Relaxed structures from a DFT study of the recoil ejection of Ga(OH) from the surface of a rearranged form of amorphous InGaZnO4 with OH

They can include metastable forms, forms that only their symmetry keeps from distorting, and reference structures, such as a clean host or a free molecule. Many lattices were held, and may come from another functional. Learned potentials proposed many of the starting structures, and made any amorphous part.

A slab (12 Ga, 14 H, 12 In, 55 O and 12 Zn atoms), relaxed in r2SCAN with the first 49 atoms held:
105
Lattice="10.829 0 0 0.3179 10.7511 0 0 0 25.9" pbc="T T F"
H 6.159 1.301 2.038
H 9.985 6.903 2
O 6.706 1.677 2.732
H 1.831 8.44 2.737
O 10.09 6.826 2.95
O 8.868 9.608 3.05
H 6.772 5.285 3.134
O 2.513 8.651 3.381
H 3.297 10.146 3.561
Zn 3.717 7.121 3.902
Zn 6.086 3.032 4.03
O 6.423 4.947 3.963
O 2.601 5.678 4.016
In 7.698 0.346 4.124
Zn 0.766 6.134 4.088
Ga 9.493 8.29 4.071
O 3.888 10.652 4.162
O 5.386 7.717 4.442
O 4.489 2.702 5.114
O 0.259 7.92 5.051
O 1.716 3.176 5.243
Zn 1.709 9.127 5.236
Ga 4.83 9.322 5.173
O 7.258 2.042 5.269
In 2.622 1.39 5.402
H 9.552 5.044 5.396
O 10.501 5.272 5.447
O 6.345 10.305 5.376
O 8.415 7.617 5.45
In 3.377 4.463 5.578
In 6.727 6.307 5.645
O 9.246 10.389 5.787
O 0.994 0.127 5.881
O 3.435 8.629 6.243
In 5.629 1.426 6.6
O 8.09 4.944 6.619
O 4.987 5.459 6.582
Ga 10.218 0.599 6.681
O 9.913 2.411 6.734
Zn 8.079 2.971 6.749
In 10.23 7.105 6.838
In 7.68 9.351 6.783
In 0.573 3.853 6.89
O 3.678 0.929 7.12
O 2.184 5.177 7.183
Zn 4.381 7.154 7.381
O 6.287 7.765 7.385
O 6.467 2.804 7.964
Zn 2.419 8.977 7.968
O 0.553 8.55 7.806
O 6.599 0.105 8.017
O 1.435 2.176 8.141
Zn 5.85 4.64 8.2
O 10.417 5.455 8.233
O 9.821 0.312 8.523
O 8.764 8.286 8.464
Ga 2.867 1.166 8.752
O 3.313 7.399 8.917
Ga 8.824 4.899 8.959
Ga 7.089 7.561 9.071
Ga 10.279 9.298 9.115
O 8.796 3.019 9.345
In 2.425 5.419 9.259
O 7.191 5.736 9.261
In 7.331 1.418 9.422
In 10.669 2.162 9.433
O 2.86 10.203 9.408
O 4.37 4.637 9.517
O 6.061 8.579 10.207
Zn 4.123 8.656 10.213
O 3.538 1.926 10.292
O 1.048 3.897 10.366
Ga 4.701 3.299 10.704
O 11.01 9.125 10.753
O 7.907 0.057 10.924
O 6.45 2.773 10.915
O 9.217 5.021 10.933
O 1.757 6.204 11.124
O 0.333 1.186 11.181
Zn 1.796 10.187 11.221
H 2.026 7.105 11.421
Ga 7.086 9.451 11.515
Ga 0.239 5.175 11.623
Ga 7.826 3.718 11.718
In 1.966 2.465 11.813
O 2.965 8.586 11.769
O 8.26 8.071 11.881
Zn 9.445 0.598 12.021
O 3.761 3.611 12.331
Ga 8.455 6.3 12.262
Zn 10.247 8.362 12.334
O 8.922 2.467 12.556
H 3.694 4.536 12.601
H 3.462 8.76 12.581
H 3.344 0.401 12.735
O 2.394 0.601 12.709
O 5.787 10.017 12.669
O 7.224 5.091 12.754
O 10.267 6.476 12.799
H 9.743 2.909 12.854
O 0.592 3.797 12.971
H 6.107 10.72 13.249
O 10.133 10.013 13.386
H 0.716 4.147 13.863
H 10.84 10.244 13.999
